Relaxed surfaces of Ba3Pd2Cu2 (R-3m)

Miller indices refer to the conventional cell with roughly a = 4.4 Å, c = 38.2 Å. A slab's termination, or an adsorbate's site, needn't be the most stable one. Unless it was free, the lattice is the bulk crystal's, which may come from another functional.

A (0001) slab (3 Ba, 2 Cu and 2 Pd atoms), relaxed in r2SCAN+rVV10:
7
Lattice="4.4488 0 0 -2.2244 3.8527 0 0 0 24.2111" pbc="T T F"
Ba 0 0 7.9
Pd 2.224 1.284 9.805
Cu 0 2.568 9.859
Ba 0 0 12.106
Cu 2.224 1.284 14.352
Pd 0 2.568 14.406
Ba 0 0 16.311
